Relaxed structures from a DFT study of Mn on Rh's site at the 1/2⟨110⟩ edge dislocation in Rh (Fm-3m)

They can include metastable forms and reference structures, such as a clean host or a free molecule. Learned potentials proposed many of the starting structures, and made any amorphous part.

The defect in the perfect supercell (MnRh287, net moment 2 μB), relaxed in PBEsol with the first 48 atoms held:
288
Lattice="21.3903 0 0 10.6951 19.6482 0 0 0 9.2623" pbc="T T T"
Rh 5.348 6.549 0
Rh 8.021 6.549 0
Rh 10.695 6.549 0
Rh 13.369 6.549 0
Rh 9.358 2.183 0.772
Rh 17.38 8.733 0.772
Rh 20.053 8.733 0.772
Rh 22.727 8.733 0.772
Rh 20.053 15.282 0.772
Rh 8.021 4.366 1.544
Rh 10.695 4.366 1.544
Rh 18.717 10.916 1.544
Rh 21.39 10.916 1.544
Rh 9.358 0 2.316
Rh 6.685 6.549 2.316
Rh 9.358 6.549 2.316
Rh 12.032 6.549 2.316
Rh 20.053 13.099 2.316
Rh 16.043 8.733 3.087
Rh 18.717 8.733 3.087
Rh 21.39 8.733 3.087
Rh 24.064 8.733 3.087
Rh 9.358 4.366 3.859
Rh 20.053 10.916 3.859
Rh 5.348 6.549 4.631
Rh 8.021 6.549 4.631
Rh 10.695 6.549 4.631
Rh 13.369 6.549 4.631
Rh 9.358 2.183 5.403
Rh 17.38 8.733 5.403
Rh 20.053 8.733 5.403
Rh 22.727 8.733 5.403
Rh 20.053 15.282 5.403
Rh 8.021 4.366 6.175
Rh 10.695 4.366 6.175
Rh 18.717 10.916 6.175
Rh 21.39 10.916 6.175
Rh 9.358 0 6.947
Rh 6.685 6.549 6.947
Rh 9.358 6.549 6.947
Rh 12.032 6.549 6.947
Rh 20.053 13.099 6.947
Rh 16.043 8.733 7.719
Rh 18.717 8.733 7.719
Rh 21.39 8.733 7.719
Rh 24.064 8.733 7.719
Rh 9.358 4.366 8.49
Rh 20.053 10.916 8.49
Rh 2.669 -0.002 0.001
Rh 5.346 0 0.001
Rh 8.021 -0.001 0
Rh 10.695 -0.001 0
Rh 13.37 0.001 0
Rh 16.046 -0.002 0
Rh 16.043 6.549 0
Rh 18.717 6.549 0.001
Rh 21.39 6.549 0.001
Rh 24.064 6.549 0
Rh 8.023 13.102 -0.001
Rh 10.693 13.102 0
Rh 13.367 13.101 -0.001
Rh 16.042 13.099 0
Rh 18.716 13.099 0
Rh 21.39 13.099 0
Rh 24.064 13.099 0
Rh 26.74 13.101 -0.001
Rh 1.338 2.186 0.773
Rh 4.011 2.182 0.772
Rh 6.684 2.183 0.772
Rh 12.032 2.183 0.772
Rh 14.705 2.183 0.772
Rh 17.378 2.186 0.773
Rh 20.053 2.18 0.77
Rh 6.684 8.732 0.772
Rh 9.358 8.732 0.771
Rh 12.032 8.732 0.772
Rh 14.706 8.732 0.772
Rh 25.401 8.732 0.772
Rh 9.358 15.299 0.761
Rh 12.028 15.284 0.77
Rh 14.703 15.284 0.771
Rh 17.379 15.282 0.772
Rh 22.727 15.282 0.772
Rh 25.404 15.284 0.771
Rh 28.079 15.285 0.77
Rh 2.672 4.364 1.543
Rh 5.347 4.366 1.544
Rh 13.369 4.366 1.544
Rh 16.044 4.364 1.543
Rh 18.717 4.366 1.544
Rh 21.389 4.366 1.544
Rh 8.021 10.916 1.543
Rh 10.695 10.916 1.543
Rh 13.368 10.916 1.543
Rh 16.043 10.916 1.544
Rh 24.064 10.916 1.544
Rh 26.738 10.916 1.543
Rh 10.684 17.465 1.527
Rh 13.363 17.466 1.544
Rh 16.042 17.465 1.545
Rh 18.716 17.465 1.544
Rh 21.39 17.465 1.544
Rh 24.064 17.465 1.545
Rh 26.743 17.466 1.544
Rh 29.422 17.465 1.527
Rh 1.334 -0.001 2.313
Rh 4.008 -0.001 2.315
Rh 6.684 0 2.316
Rh 12.032 0 2.316
Rh 14.708 -0.001 2.314
Rh 17.382 -0.001 2.313
Rh 4.01 6.548 2.316
Rh 14.707 6.548 2.316
Rh 17.38 6.549 2.316
Rh 20.053 6.548 2.317
Rh 22.727 6.549 2.316
Rh 9.358 13.097 2.318
Rh 12.03 13.101 2.315
Rh 14.705 13.099 2.315
Rh 17.379 13.099 2.316
Rh 22.727 13.099 2.315
Rh 25.401 13.099 2.315
Rh 28.076 13.101 2.315
Rh 30.748 19.644 2.315
Rh 2.673 2.182 3.089
Rh 5.347 2.182 3.088
Rh 8.021 2.183 3.088
Rh 10.695 2.183 3.088
Rh 13.369 2.182 3.088
Rh 16.043 2.182 3.089
Rh 18.716 2.181 3.085
Rh 21.39 2.181 3.085
Rh 5.348 8.733 3.087
Rh 8.021 8.733 3.087
Rh 10.695 8.733 3.087
Rh 13.369 8.733 3.087
Rh 10.693 15.285 3.087
Rh 13.367 15.283 3.086
Rh 16.042 15.282 3.088
Rh 18.716 15.282 3.087
Rh 21.39 15.282 3.087
Rh 24.064 15.282 3.087
Rh 26.74 15.283 3.086
Rh 29.413 15.285 3.087
Rh 4.01 4.366 3.859
Rh 6.684 4.366 3.86
Rh 12.032 4.366 3.86
Rh 14.706 4.365 3.86
Rh 17.38 4.366 3.86
Rh 20.053 4.363 3.861
Rh 22.727 4.366 3.86
Rh 6.684 10.916 3.859
Rh 9.358 10.919 3.858
Rh 12.032 10.916 3.859
Rh 14.706 10.916 3.859
Rh 17.379 10.916 3.859
Rh 22.727 10.916 3.859
Rh 25.401 10.916 3.859
Rh 12.035 17.465 3.86
Rh 14.706 17.465 3.86
Rh 17.38 17.465 3.859
Rh 20.053 17.465 3.859
Rh 22.727 17.465 3.86
Rh 25.4 17.465 3.859
Rh 28.072 17.465 3.859
Rh 30.748 17.465 3.86
Rh 2.672 -0.001 4.632
Rh 5.347 0 4.632
Rh 8.021 0 4.631
Rh 10.695 0 4.632
Rh 13.37 0 4.631
Rh 16.045 -0.001 4.633
Rh 16.043 6.549 4.631
Rh 18.717 6.549 4.632
Rh 21.39 6.549 4.632
Rh 24.064 6.549 4.631
Rh 8.021 13.101 4.633
Rh 10.695 13.101 4.634
Rh 13.369 13.1 4.63
Rh 16.042 13.1 4.631
Rh 18.716 13.099 4.631
Rh 21.39 13.099 4.631
Rh 24.064 13.1 4.631
Rh 26.738 13.1 4.63
Rh 10.693 19.645 4.632
Rh 29.413 19.645 4.632
Rh 1.335 2.181 5.404
Rh 4.01 2.183 5.404
Rh 6.684 2.183 5.403
Rh 12.032 2.183 5.403
Rh 14.706 2.183 5.404
Rh 17.381 2.181 5.404
Rh 20.053 2.185 5.401
Rh 6.684 8.733 5.403
Rh 9.358 8.734 5.401
Rh 12.032 8.733 5.403
Rh 14.705 8.734 5.403
Rh 25.402 8.734 5.403
Rh 9.358 15.286 5.404
Rh 12.03 15.283 5.406
Rh 14.703 15.283 5.404
Rh 17.379 15.282 5.403
Rh 22.727 15.282 5.403
Rh 25.404 15.283 5.404
Rh 28.077 15.283 5.406
Rh 2.673 4.366 6.176
Rh 5.347 4.366 6.175
Rh 13.369 4.366 6.175
Rh 16.043 4.366 6.176
Rh 18.716 4.366 6.176
Rh 21.39 4.367 6.176
Rh 8.022 10.916 6.175
Rh 10.694 10.916 6.175
Rh 13.367 10.918 6.176
Rh 16.043 10.916 6.175
Rh 24.064 10.916 6.175
Rh 26.739 10.918 6.176
Rh 10.685 17.465 6.192
Rh 13.364 17.464 6.175
Rh 16.042 17.465 6.174
Rh 18.716 17.465 6.175
Rh 21.39 17.465 6.175
Rh 24.065 17.465 6.174
Rh 26.743 17.464 6.175
Rh 29.422 17.465 6.192
Rh 4.008 -0.002 6.948
Rh 6.684 0 6.947
Rh 12.032 0 6.947
Rh 14.708 -0.002 6.948
Rh 4.011 6.55 6.947
Rh 17.38 6.55 6.947
Rh 20.053 6.549 6.948
Rh 14.706 6.55 6.947
Rh 22.727 6.55 6.947
Rh 9.358 13.102 6.948
Rh 12.034 13.096 6.946
Rh 14.706 13.099 6.947
Rh 17.38 13.099 6.947
Rh 22.727 13.099 6.947
Rh 25.401 13.1 6.947
Rh 28.073 13.096 6.946
Rh 12.028 19.646 6.949
Rh 28.079 19.646 6.949
Rh 30.748 19.631 6.958
Rh 2.671 2.182 7.72
Rh 5.347 2.183 7.719
Rh 8.021 2.183 7.719
Rh 10.695 2.183 7.719
Rh 13.369 2.183 7.719
Rh 16.045 2.181 7.72
Rh 18.719 2.18 7.719
Rh 21.389 2.18 7.719
Rh 5.348 8.733 7.718
Rh 8.022 8.733 7.718
Rh 10.695 8.733 7.718
Rh 13.368 8.733 7.718
Rh 10.685 15.298 7.724
Rh 13.365 15.284 7.718
Rh 16.042 15.281 7.718
Rh 18.716 15.283 7.719
Rh 21.39 15.283 7.719
Rh 24.065 15.282 7.718
Rh 26.742 15.284 7.718
Rh 29.422 15.297 7.724
Rh 4.01 4.366 8.49
Rh 6.684 4.366 8.49
Rh 12.032 4.366 8.491
Rh 14.706 4.366 8.49
Rh 17.38 4.367 8.49
Rh 20.053 4.363 8.491
Rh 22.727 4.367 8.49
Rh 6.685 10.915 8.491
Rh 9.358 10.919 8.49
Rh 12.031 10.915 8.491
Rh 14.705 10.916 8.491
Rh 17.379 10.916 8.491
Rh 22.727 10.916 8.491
Rh 25.401 10.916 8.491
Rh 12.011 17.465 8.49
Rh 14.707 17.465 8.49
Rh 17.375 17.465 8.491
Rh 20.053 17.465 8.491
Rh 22.732 17.465 8.49
Rh 25.4 17.465 8.491
Rh 28.096 17.465 8.491
Mn 30.748 17.465 8.491
Rh 29.421 19.633 9.257
Rh 32.075 19.633 9.257
